Relaxed structures: amorphous SiO2/HfO2 with an oxide layer of 75% Dy and 25% V

Each slab has the added oxide between SiO2 below and HfO2 above. Learned potentials melted, quenched and relaxed it. DFT then relaxed only its middle, for up to 12 steps.

A slab (Dy6Hf24O110Si24V2), relaxed in r2SCAN:
166
Lattice="10.5 0 0 0 10.5 0 0 0 30" pbc="T T F"
O 0.84 8.941 5.494
O 9.098 7.178 5.736
O 5.346 7.885 5.813
O 3.725 9.862 5.757
O 6.382 10.398 5.948
O 8.989 4.465 5.999
O 1.665 0.791 6.061
O 8.192 1.866 6.154
O 2.261 3.598 6.225
O 4.191 5.452 6.189
O 6.791 5.821 6.214
Si 2.143 9.735 6.198
Si 9.937 8.491 6.273
Si 5.168 9.394 6.381
O 8.937 9.77 6.363
Si 8.383 5.905 6.483
Si 5.375 6.476 6.612
Si 7.77 0.373 6.662
Si 1.586 2.216 6.823
Si 9.028 3.075 6.85
O 0.037 2.566 7.029
Si 2.922 4.879 7.017
O 1.899 6.135 7.256
O 2.336 8.826 7.559
O 10.449 7.977 7.728
Si 1.474 7.513 8.036
O 5.347 9.317 8.009
O 8.534 5.994 8.108
O 2.355 1.893 8.209
O 5.153 6.781 8.209
O 7.542 0.557 8.257
O 8.458 3.424 8.348
O 3.437 4.273 8.448
Si 5.214 8.133 9.124
Si 8.52 4.809 9.219
Si 2.932 2.97 9.263
O 1.655 7.141 9.61
Si 7.953 0.733 9.846
O 6.557 7.972 10.001
O 3.899 8.424 10.045
O 9.61 0.569 10.103
O 7.182 4.764 10.142
O 9.794 5.022 10.131
O 3.769 2.011 10.286
O 7.252 2.112 10.346
O 1.874 3.636 10.278
O 1.401 9.455 10.639
Si 2.415 8.167 10.669
O 7.243 10.236 10.948
Si 0.375 0.151 11.103
Si 6.887 3.501 11.084
Dy 0.997 5.237 11.282
Si 6.931 8.684 11.411
O 1.361 1.366 11.505
Si 2.91 1.855 11.676
O 5.413 3.692 11.673
O 2.502 7.277 12.008
O 8.367 8.234 12.099
O 7.871 3.388 12.396
O 5.752 8.38 12.43
O 3.72 0.653 12.46
O 10.16 10.183 12.486
O 3.084 3.127 12.687
O 10.276 4.633 12.955
Si 4.573 3.732 13.097
Si 9.193 9.111 13.186
Si 8.869 4.163 13.464
Dy 4.269 7.326 13.528
O 4.369 5.22 13.628
Si 4.09 0.168 13.931
Dy 7.124 1.532 13.956
O 10.168 8.068 14.035
O 5.363 2.733 14.093
O 7.994 5.401 14.115
O 5.65 10.416 14.243
O 3.336 9.263 14.281
O 8.256 9.886 14.251
O 8.848 2.928 14.552
O 3.4 0.958 15.211
O 6.191 7.163 15.196
Si 7.29 6.005 15.445
O 0.738 6.038 15.535
V 10.225 7.329 15.6
Dy 6.831 9.236 15.8
O 2.754 4.029 15.87
O 3.306 7.465 15.905
O 8.551 6.988 16.095
O 7.079 1.192 16.246
O 6.908 4.729 16.405
Hf 3.146 9.471 16.381
Hf 3.098 2.322 16.627
Dy 8.533 3.059 16.628
Hf 2.609 5.823 16.621
O 0.472 8.339 16.767
O 4.962 9.971 16.966
O 9.947 1.248 17.145
O 1.925 0.539 17.203
O 10.152 4.236 17.331
O 4.695 2.53 17.79
O 4.123 5.577 17.946
Hf 6.169 0.867 18.064
O 7.433 9.744 18.204
V 0.547 0.996 18.302
O 1.944 2.636 18.35
Hf 5.828 4.504 18.38
O 2.679 8.922 18.355
O 7.221 2.734 18.51
O 1.609 6.095 18.455
O 6.971 6.031 18.636
Hf 0.872 8.068 18.862
Hf 0.636 4.166 18.977
O 10.421 10.005 19.107
O 10.278 2.22 19.482
O 9.521 7.599 19.468
O 4.806 0.491 19.627
Hf 8.397 9.432 19.91
Dy 3.492 2.402 20.038
Hf 3.431 6.008 20.023
O 4.669 4.394 20.062
O 9.588 4.597 20.103
Hf 8.2 6.145 20.112
Hf 3.557 9.478 20.14
Hf 8.431 2.75 20.189
O 4.439 7.683 20.205
O 7.656 0.823 20.439
O 2.224 0.637 20.531
O 2.054 4.373 20.541
O 7.191 4.297 20.622
O 1.86 7.83 20.573
O 7.298 7.931 20.63
O 3.225 2.557 22.232
O 8.474 2.568 22.223
O 3.227 6.063 22.23
O 8.477 6.054 22.223
O 3.223 9.559 22.231
O 8.471 9.556 22.222
O 0.699 2.562 22.417
O 5.947 2.562 22.418
O 0.702 6.062 22.422
O 5.95 6.06 22.416
O 0.697 9.561 22.417
O 5.946 9.562 22.419
Hf 1.816 0.811 22.713
Hf 7.063 0.811 22.706
Hf 1.819 4.311 22.714
Hf 7.07 4.311 22.709
Hf 1.818 7.812 22.715
Hf 7.066 7.811 22.705
Hf 4.485 2.559 23.813
Hf 9.732 2.56 23.807
Hf 4.487 6.059 23.811
Hf 9.731 6.058 23.809
Hf 4.481 9.559 23.814
Hf 9.73 9.559 23.806
O 0.38 0.81 24.235
O 3.19 0.809 24.185
O 5.633 0.811 24.238
O 8.44 0.812 24.171
O 0.384 4.309 24.237
O 3.196 4.312 24.183
O 5.637 4.31 24.236
O 8.443 4.313 24.184
O 0.382 7.812 24.239
O 3.193 7.812 24.187
O 5.635 7.809 24.235
O 8.441 7.808 24.175

A slab (Dy6Hf24O110Si24V2), relaxed in r2SCAN:
166
Lattice="10.5 0 0 0 10.5 0 0 0 29" pbc="T T F"
O 9.739 0.756 5.012
O 1.187 9.284 5.142
O 9.006 8.667 5.34
O 8.738 3.546 5.439
O 8.251 6.157 5.424
Si 10.173 9.781 5.598
O 3.973 8.956 5.741
O 2.245 6.961 5.799
O 6.047 0.08 5.857
Si 9.345 2.083 5.923
O 5.645 2.652 5.949
O 3.972 4.904 5.948
O 6.487 8.022 6.01
Si 2.411 8.58 6.014
Si 8.047 7.609 6.137
Si 8.325 4.835 6.361
Si 5.438 9.182 6.417
O 3.032 2.526 6.467
O 0.265 2.458 6.589
Si 4.377 3.445 6.58
Si 6.451 1.424 6.661
Si 2.793 5.747 6.727
O 8.058 1.578 6.783
Si 1.647 2.975 7.221
O 1.712 4.614 7.199
O 6.914 4.845 7.208
O 10.213 9.863 7.22
O 9.506 5.06 7.473
O 2.159 9.079 7.55
O 8.411 7.379 7.746
O 3.34 6.514 8.04
O 4.755 3.789 8.141
O 0.404 7.352 8.143
O 5.422 9.258 8.06
O 5.941 1.275 8.194
Si 0.667 8.96 8.163
Si 9.608 6.411 8.372
Si 6.05 4.673 8.589
O 1.731 2.239 8.65
Si 5.232 0.046 9.009
O 5.526 6.035 9.283
O 3.672 0.185 9.498
Si 3.981 6.441 9.53
O 6.95 3.864 9.648
O 0.972 9.703 9.587
O 9.836 2.008 9.95
O 9.471 6.184 9.949
Si 0.871 2.337 10.023
O 3.944 7.851 10.325
Si 2.278 10.374 10.305
O 6.214 10.406 10.274
O 3.199 5.36 10.463
O 1.119 3.792 10.636
O 1.781 1.31 10.98
Dy 8.125 2.774 10.957
Si 2.027 4.839 11.444
Si 9.827 5.999 11.519
O 2.548 9.557 11.665
O 0.938 6.019 11.785
Si 3.709 8.419 11.848
Si 6.359 9.866 11.781
O 7.442 8.693 11.873
O 9.087 4.607 11.957
O 4.974 9.301 12.342
O 9.309 7.179 12.496
O 6.876 0.661 12.589
O 7.093 3.077 12.943
O 2.506 4.196 12.854
O 3.35 7.309 12.888
O 10.072 1.584 13.079
Si 7.934 7.798 13.135
Dy 2.583 1.764 13.238
O 4.658 2.015 13.291
O 6.97 6.519 13.498
Si 6.212 1.835 13.563
Hf 7.99 4.734 13.81
Dy 2.693 5.982 14.328
O 7.951 8.706 14.489
O 3.052 10.46 14.477
V 10.149 1.888 14.681
O 9.4 3.524 14.9
O 1.297 2.063 15.001
O 6.649 1.421 15.081
O 8.986 6.049 15.055
O 6.859 4.322 15.329
O 4.331 5.477 15.531
O 5.403 9.432 15.599
O 9.165 0.795 15.694
V 3.692 9.646 15.768
O 1.249 6.065 15.946
O 2.83 8.131 15.921
Hf 7.353 10.075 15.91
Dy 6.974 6.582 15.957
Hf 10.047 5.066 16.459
Dy 7.754 2.798 16.635
Si 4.448 4.928 17.028
O 3.393 0.061 17.209
O 7.369 8.472 17.246
O 9.988 3.233 17.367
O 4.147 3.395 17.401
O 8.29 5.384 17.431
O 5.861 5.5 17.563
Hf 1.953 7.214 17.598
O 7.284 0.692 17.715
O 3.345 5.698 18.012
O 0.462 5.567 18.264
O 0.393 8.285 18.348
O 3.751 8.203 18.525
O 7.135 3.184 18.738
O 1.721 1.903 18.959
Hf 3.843 10.148 19.123
Dy 0.22 10.477 19.11
Hf 7.208 5.233 19.169
Hf 3.557 3.009 19.288
Hf 0.193 3.284 19.256
Hf 7.265 8.492 19.266
O 4.822 1.494 19.441
O 9.329 1.74 19.549
O 8.524 6.978 19.55
Hf 7.287 1.409 19.566
O 5.979 6.965 19.667
Hf 3.996 6.544 19.791
Hf 10.494 6.689 19.819
O 2.005 6.914 19.87
O 5.727 9.718 19.919
O 8.73 9.77 19.93
O 1.984 4.207 20.028
O 5.098 4.564 19.956
O 9.173 4.599 20.012
O 2.081 9.896 19.999
O 0.207 2.998 21.58
O 3.732 2.999 21.583
O 7.22 2.996 21.586
O 0.222 8.248 21.578
O 7.231 8.247 21.581
O 3.741 8.25 21.576
O 0.223 0.276 21.771
O 3.727 0.278 21.77
O 7.226 0.278 21.778
O 0.224 5.524 21.778
O 3.729 5.525 21.779
O 7.226 5.527 21.784
Hf 1.974 4.418 22.063
Hf 5.477 4.412 22.072
Hf 8.971 4.411 22.069
Hf 1.976 9.667 22.056
Hf 5.478 9.663 22.06
Hf 8.973 9.662 22.062
Hf 0.219 1.749 23.163
Hf 3.724 1.748 23.164
Hf 7.222 1.749 23.171
Hf 0.228 7.001 23.165
Hf 3.732 7.003 23.164
Hf 7.23 7.003 23.171
O 1.966 3.048 23.53
O 5.471 3.046 23.549
O 8.965 3.046 23.547
O 1.983 8.301 23.527
O 5.482 8.299 23.539
O 8.978 8.298 23.541
O 1.972 0.608 23.581
O 5.469 0.603 23.587
O 8.974 0.603 23.589
O 1.978 5.861 23.587
O 5.477 5.857 23.596
O 8.981 5.856 23.593

A slab (Dy6Hf24O110Si24V2), relaxed in r2SCAN:
166
Lattice="10.5 0 0 0 10.5 0 0 0 29" pbc="T T F"
O 8.508 2.124 5.134
O 8 7.351 5.145
O 0.157 7.94 5.101
O 2.84 7.321 5.184
O 0.565 1.267 5.288
O 5.411 6.386 5.349
O 2.162 9.77 5.298
O 5.884 2.443 5.373
O 3.276 1.653 5.505
O 7.429 4.682 5.502
O 9.048 9.944 5.5
Si 1.643 8.293 5.681
Si 9.534 1 5.767
Si 7.337 3.072 5.807
Si 6.974 6.236 5.82
Si 9.2 8.319 5.751
Si 1.981 0.748 5.914
Si 3.934 6.487 6.043
Si 4.66 1.943 6.323
O 3.195 5.057 6.268
O 4.979 0.571 7.139
O 1.437 8.235 7.278
O 9.583 1.3 7.37
O 7.467 2.858 7.415
O 4.41 3.12 7.412
O 7.012 6.582 7.422
O 9.196 7.953 7.354
O 4.149 7.168 7.485
O 1.915 0.639 7.559
Si 3.121 4.091 7.556
O 1.792 3.168 7.688
O 7.395 0.229 7.985
Si 8.22 1.629 8.173
Si 5.835 0.018 8.392
Si 8.152 7.243 8.382
O 5.67 8.947 8.408
Si 1.863 1.843 8.651
Si 4.52 7.924 8.854
Si 1.63 8.153 8.877
O 3.463 4.792 8.966
O 8.759 5.77 8.99
O 3.143 8.655 9.275
O 1.322 6.706 9.48
O 0.603 1.768 9.722
O 8.299 2.009 9.695
O 3.043 2.272 9.697
O 8.016 8.086 9.743
O 0.688 9.244 9.694
O 5.438 0.728 9.763
Si 3.68 3.746 10.21
O 5.184 7.259 10.18
Si 9.049 5.07 10.399
O 5.179 3.229 10.527
O 10.427 4.164 10.566
Si 5.258 1.684 11.049
Si 0.289 2.563 11.119
O 7.896 4.143 11.063
Si 7.98 2.521 11.176
Si 8.451 7.709 11.277
Si 0.602 9.264 11.297
O 3.062 4.534 11.431
Dy 1.449 5.818 11.38
O 9.405 6.352 11.391
Si 5.557 7.908 11.658
O 9.498 8.903 11.709
O 6.74 1.747 11.846
O 1.699 8.139 11.848
O 9.375 2.074 11.906
O 7.083 7.335 12.039
O 5.703 9.457 11.951
O 0.82 0.068 12.172
O 4.195 1.287 12.166
O 1.341 2.724 12.26
O 4.282 7.355 12.541
Si 2.895 8.036 13.052
Dy 2.35 1.266 13.538
O 2.161 6.627 13.645
O 3.124 9.442 13.746
Dy 9.568 10.499 13.651
Dy 5.414 0.17 13.782
O 9.38 8.52 14.361
O 7.614 0.517 14.545
O 2.063 3.839 14.725
O 4.058 1.562 14.929
V 1.937 5.468 15.03
O 0.669 0.549 15.056
O 7.854 5.869 15.477
O 6.012 3.916 15.553
O 0.414 5.929 15.644
Hf 9.289 7.324 15.829
O 5.477 9.773 15.792
O 3.326 5.668 15.997
Dy 3.902 3.273 16.257
Hf 7.415 10.417 16.394
V 6.948 4.879 16.522
O 7.699 8.437 16.665
O 0.135 8.491 16.922
Hf 0.959 10.414 16.932
O 2.705 9.194 17.144
O 2.66 1.277 17.188
Hf 4.315 10.425 17.338
O 9.197 0.143 17.41
O 6.186 0.991 17.549
O 5.911 6.055 17.509
Dy 3.786 7.24 17.522
O 8.125 4.172 17.596
O 2.462 3.715 17.994
O 8.942 6.666 18.025
O 5.442 3.471 18.092
O 1.879 6.595 18.204
O 5.237 8.745 18.307
Hf 7.019 7.758 18.448
Hf 0.208 7.462 18.678
O 0.726 0.768 18.838
Hf 2.328 2.01 19.144
O 4.166 0.925 19.242
Hf 5.997 1.9 19.358
Hf 8.749 4.988 19.402
Hf 9.299 0.013 19.522
Hf 5.492 4.926 19.5
Hf 2.096 5.001 19.513
O 3.942 6.135 19.474
O 0.129 5.735 19.734
O 7.957 8.923 19.68
O 7.744 1.118 19.764
O 7.178 6.177 19.782
O 0.889 3.304 19.991
O 7.237 3.611 20.022
O 0.268 8.892 19.964
O 3.916 3.507 20.088
O 2.224 4.82 21.635
O 5.721 4.827 21.632
O 9.222 4.821 21.63
O 2.224 10.068 21.634
O 5.722 10.076 21.63
O 9.219 10.072 21.631
O 2.221 2.291 21.827
O 5.721 2.299 21.825
O 9.223 2.294 21.827
O 2.221 7.541 21.828
O 5.721 7.549 21.831
O 9.222 7.544 21.822
Hf 0.473 3.408 22.116
Hf 3.971 3.412 22.116
Hf 7.472 3.412 22.113
Hf 0.472 8.657 22.113
Hf 3.97 8.66 22.118
Hf 7.472 8.662 22.114
Hf 2.221 0.822 23.218
Hf 5.721 0.826 23.215
Hf 9.22 0.823 23.216
Hf 2.221 6.071 23.22
Hf 5.721 6.075 23.219
Hf 9.221 6.074 23.214
O 0.471 1.969 23.645
O 3.971 1.971 23.642
O 7.47 1.973 23.64
O 0.471 4.778 23.587
O 3.972 4.779 23.591
O 7.472 4.78 23.587
O 0.469 7.22 23.642
O 3.969 7.221 23.646
O 7.474 7.222 23.641
O 0.47 10.028 23.585
O 3.973 10.029 23.591
O 7.472 10.03 23.589

A slab (Dy6Hf24O110Si24V2), relaxed in r2SCAN:
166
Lattice="10.5 0 0 0 10.5 0 0 0 30" pbc="T T F"
O 2.934 7.616 5.391
O 2.021 5.082 5.544
O 2.283 10.496 5.759
O 10.009 3.853 5.91
O 4.697 5.555 5.949
Si 3.159 6.142 6.075
O 1.854 2.555 6.164
O 7.084 4.106 6.165
Si 1.091 3.98 6.343
Si 2.674 8.983 6.273
O 6.705 0.15 6.523
Si 2.622 1.268 6.743
O 4.266 1.364 6.73
O 9.384 10.019 6.719
Si 8.585 3.684 6.756
Si 6.032 5.204 6.839
O 4.204 9.258 6.85
Si 5.177 0.056 7.129
O 8.49 2.088 7.1
O 6.965 6.523 7.092
O 1.292 8.655 7.104
Si 8.154 0.487 7.25
O 9.471 7.399 7.323
Si 10.236 8.835 7.515
O 2.877 6.383 7.662
O 1.141 4.42 7.909
O 8.774 4.814 7.936
Si 8.352 6.4 7.955
O 2.164 1.002 8.302
O 5.543 4.683 8.312
Si 2.068 5.465 8.725
O 5.476 10.496 8.692
O 8.065 0.122 8.829
O 10.206 9.215 9.096
O 3.162 4.429 9.362
O 8.146 6.742 9.485
Si 4.699 4.683 9.724
Si 2.436 1.12 9.932
O 1.188 6.149 9.87
Si 9.306 10.357 9.857
O 9.97 1.33 10.013
O 4.003 1.175 10.235
Si 5.281 0.153 10.253
O 10.228 3.955 10.377
O 5.396 3.554 10.639
O 5.312 9.027 10.679
O 1.703 2.356 10.75
O 4.527 5.989 10.791
O 1.963 10.371 10.838
Si 0.067 2.48 10.961
Si 0.435 5.249 11.025
Si 8.207 6.164 10.972
O 7.655 4.684 11.244
O 6.32 0.788 11.257
O 8.982 9.853 11.342
O 9.731 6.283 11.529
O 7.221 7.16 11.695
Si 6.137 8.306 11.839
Si 6.383 3.897 11.886
O 1.307 5.02 12.315
O 2.395 8.443 12.32
Si 4.526 6.077 12.435
Si 2.532 10.025 12.354
O 10.169 2.446 12.539
O 6.888 2.665 12.734
O 4.044 0.092 12.782
O 5.065 7.578 12.815
O 6.979 9.293 12.795
O 5.502 4.872 12.883
Si 8.632 9.664 12.93
Dy 0.882 7.273 13.175
Hf 5.99 0.66 13.277
O 1.586 0.289 13.502
O 9.624 8.593 13.543
O 3.337 6.185 13.563
O 8.244 0.51 13.785
Dy 1.486 2.573 13.826
Dy 8.48 2.667 14.269
O 3.092 3.918 14.619
O 7.921 4.733 14.674
O 6.002 1.994 14.944
Si 2.688 5.46 14.909
O 1.109 5.764 14.945
O 2.004 8.273 14.886
O 5.71 9.878 14.918
Dy 4.465 8.046 15.049
O 2.671 1.563 15.515
O 0.027 2.75 15.502
O 6.229 6.84 15.527
Hf 1.908 10.125 15.582
Hf 4.3 2.645 15.782
V 7.553 5.843 15.903
O 3.361 6.189 16.196
O 8.982 6.671 16.334
Dy 6.537 0.448 16.584
O 8.282 2.172 16.631
Dy 0.634 7.385 16.555
O 3.581 9.447 16.57
O 0.507 9.53 16.714
V 9.839 2.61 17.137
O 4.199 3.961 17.187
O 4.788 1.498 17.435
O 7.268 4.992 17.397
O 8.159 9.962 17.455
O 0.023 1.449 18.11
O 9.867 4.06 18.209
Hf 3.547 5.627 18.308
O 2.133 7.454 18.255
O 2.092 3.993 18.434
O 10.045 7.249 18.583
O 4.7 7.302 18.649
Hf 3.532 9.238 18.563
Hf 8.609 5.7 18.742
O 2.534 0.494 18.837
Hf 3.699 2.536 18.819
O 7.532 7.453 18.887
Hf 8.842 9.019 18.899
O 5.307 9.788 19.408
O 4.702 4.328 19.523
O 0.203 9.352 19.82
Hf 0.83 4.012 20.019
Hf 1.103 7.418 20.026
Hf 0.837 0.732 20.087
Hf 5.999 7.902 20.095
O 2.418 5.754 20.205
O 2.182 2.41 20.358
O 7.652 5.075 20.397
O 2.901 8.731 20.432
O 7.701 9.706 20.434
O 4.694 1.909 20.451
O 10.197 5.682 20.48
O 10.119 2.341 20.578
Hf 5.894 4.278 21.14
Hf 5.984 0.489 21.204
O 5.094 6.331 21.277
O 6.959 2.513 21.409
O 7.475 7.459 21.653
O 1.923 0.277 21.877
O 5.45 8.969 21.878
O 9.934 0.252 22.001
O 1.558 4.133 22.002
O 1.777 7.393 22.017
Hf 3.134 2.141 22.139
Hf 8.74 1.998 22.291
O 4.183 3.959 22.292
Hf 3.077 5.754 22.317
Hf 8.773 5.821 22.257
O 9.819 7.611 22.255
Hf 3.365 9.178 22.326
O 9.429 3.917 22.496
O 4.361 0.601 22.564
O 7.433 0.414 22.66
Hf 8.436 9.12 22.662
O 6.864 5.333 23.036
Hf 5.991 7.197 23.115
O 3.995 7.344 23.377
Hf 0.741 0.35 23.59
Hf 0.565 3.966 23.696
Hf 0.68 7.503 23.716
O 1.953 2.182 23.802
O 9.949 2 23.984
O 1.946 5.608 24.025
O 9.97 5.791 24.037
O 2.034 9.229 23.956
O 7.266 8.324 24.067
O 10.007 9.261 24.14

A slab (Dy6Hf24O110Si24V2), relaxed in r2SCAN:
166
Lattice="10.5 0 0 0 10.5 0 0 0 30" pbc="T T F"
O 0.076 7.246 5.46
O 2.615 6.814 5.636
O 3.907 4.44 6.041
O 7.717 6.801 5.989
O 5.443 2.107 6.127
O 1.752 9.341 6.102
O 6.523 4.466 6.178
Si 1.427 7.761 6.212
O 3.986 0.092 6.286
O 5.176 6.732 6.278
Si 9.23 7.217 6.389
Si 3.738 6.014 6.468
O 6.92 10.473 6.472
Si 5.208 3.607 6.604
O 9.103 8.836 6.575
Si 6.545 5.991 6.745
Si 5.449 0.635 6.806
Si 2.524 10.424 7.034
Si 8.323 10.082 7.243
O 1.488 1.186 7.26
O 9.348 0.839 7.445
O 9.539 5.99 7.433
O 10.342 3.313 7.474
O 1.266 7.563 7.828
Si 0.108 1.765 7.954
O 3.376 6.123 8.053
O 5.057 3.62 8.22
Si 10.142 4.735 8.254
O 5.37 0.556 8.425
O 6.45 5.825 8.396
O 2.964 9.984 8.552
O 7.96 9.428 8.669
Si 2.001 6.512 8.824
O 1.083 5.178 8.864
Si 5.653 4.68 9.283
Si 4.172 0.146 9.431
O 0.437 1.659 9.542
O 9.157 4.344 9.527
O 6.695 3.658 10.123
Si 8.364 9.111 10.149
O 4.724 9.343 10.242
O 1.996 7.15 10.29
O 8.816 7.566 10.25
O 8.579 1.789 10.394
O 9.702 9.948 10.422
O 3.925 1.352 10.457
Si 8.255 3.393 10.5
O 4.976 5.466 10.546
Si 9.986 1.004 10.671
O 7.195 9.437 11.2
O 7.379 5.943 11.562
Si 8.81 6.745 11.636
Si 5.613 9.277 11.575
Si 1.274 7.144 11.741
Si 5.777 6.147 11.829
O 10.378 6.224 11.806
O 0.223 0.882 12.13
O 8.637 3.576 12.061
O 5.4 7.718 12.085
O 0.867 8.665 12.187
Dy 4.764 1.969 12.345
O 5.192 10.395 12.644
O 2.397 6.576 12.739
O 8.684 7.643 12.955
Si 0.465 10 13.004
O 5.194 5.532 13.214
O 3.133 2.797 13.514
O 6.554 2.707 13.598
Si 8.036 3.419 13.574
O 9.554 9.832 13.885
O 0.81 4.345 14.002
O 8.16 4.984 14.061
Hf 3.76 6.626 14.139
O 6.912 9.202 14.143
Si 8.427 8.655 14.201
O 1.537 10.349 14.162
O 3.815 8.825 14.35
V 2.223 3.693 14.641
O 8.826 2.494 14.684
Dy 10.069 5.932 14.937
Si 5.428 9.059 14.876
O 1.592 7.48 15.09
O 3.119 5.116 15.231
O 5.469 7.46 15.371
O 8.697 7.672 15.44
V 2.198 9.011 15.468
Dy 10.487 1.197 15.576
Dy 6.919 5.786 15.7
O 1.653 2.717 15.911
O 5.443 10.312 15.902
Dy 6.967 1.849 15.967
O 5.722 4.002 16.208
O 8.622 0.368 16.306
O 0.926 9.8 16.399
O 8.89 5.084 16.482
O 3.104 8.801 16.921
O 3.446 3.201 18.041
O 7.334 3.23 17.992
O 6.771 5.841 18.015
O 0.366 5.938 18.035
O 0.047 0.83 18.06
O 6.886 0.776 18.071
Hf 5.178 4.349 18.123
O 3.542 5.713 18.08
Dy 5.218 9.854 18.126
Hf 8.707 10.106 18.143
O 3.323 0.498 18.222
O 0.012 3.432 18.156
Hf 1.819 4.397 18.422
Hf 8.847 4.582 18.353
Hf 1.609 9.877 18.365
O 7.38 8.64 18.496
O 10.178 8.793 18.716
O 5.051 8.148 19.441
O 2.014 8.205 19.465
Hf 3.538 1.859 19.649
Hf 0.206 7.103 19.582
Hf 6.817 7.07 19.583
Hf 7.052 2 19.686
Hf 10.493 2.022 19.707
O 5.306 3.041 19.693
Hf 3.551 6.903 19.676
O 1.787 3.045 19.942
O 8.778 6.095 19.903
O 8.735 0.554 20.021
O 8.785 3.17 20.037
O 1.633 0.494 20.137
O 5.233 0.546 20.127
O 1.791 5.681 20.129
O 5.258 5.692 20.129
O 0.004 1.671 21.78
O 3.495 1.671 21.78
O 7.001 1.666 21.778
O 0.007 6.918 21.761
O 3.49 6.919 21.763
O 7.001 6.913 21.759
O 0.003 4.389 21.973
O 3.502 4.39 21.973
O 7.002 4.384 21.964
O 0.005 9.643 21.963
O 3.501 9.643 21.963
O 7.002 9.639 21.957
Hf 5.253 5.5 22.247
Hf 8.752 5.5 22.247
Hf 1.752 0.262 22.261
Hf 5.253 0.256 22.256
Hf 8.754 0.256 22.256
Hf 1.752 5.506 22.252
Hf 0.004 8.166 23.348
Hf 3.501 8.168 23.349
Hf 7.003 8.165 23.343
Hf 0.002 2.919 23.368
Hf 3.502 2.92 23.367
Hf 7.002 2.917 23.364
O 1.751 1.624 23.743
O 5.253 1.621 23.733
O 8.752 1.619 23.736
O 1.751 6.874 23.727
O 5.251 6.872 23.714
O 8.754 6.869 23.715
O 1.752 4.068 23.786
O 5.255 4.066 23.786
O 8.749 4.064 23.785
O 1.753 9.316 23.78
O 5.255 9.312 23.775
O 8.751 9.309 23.773
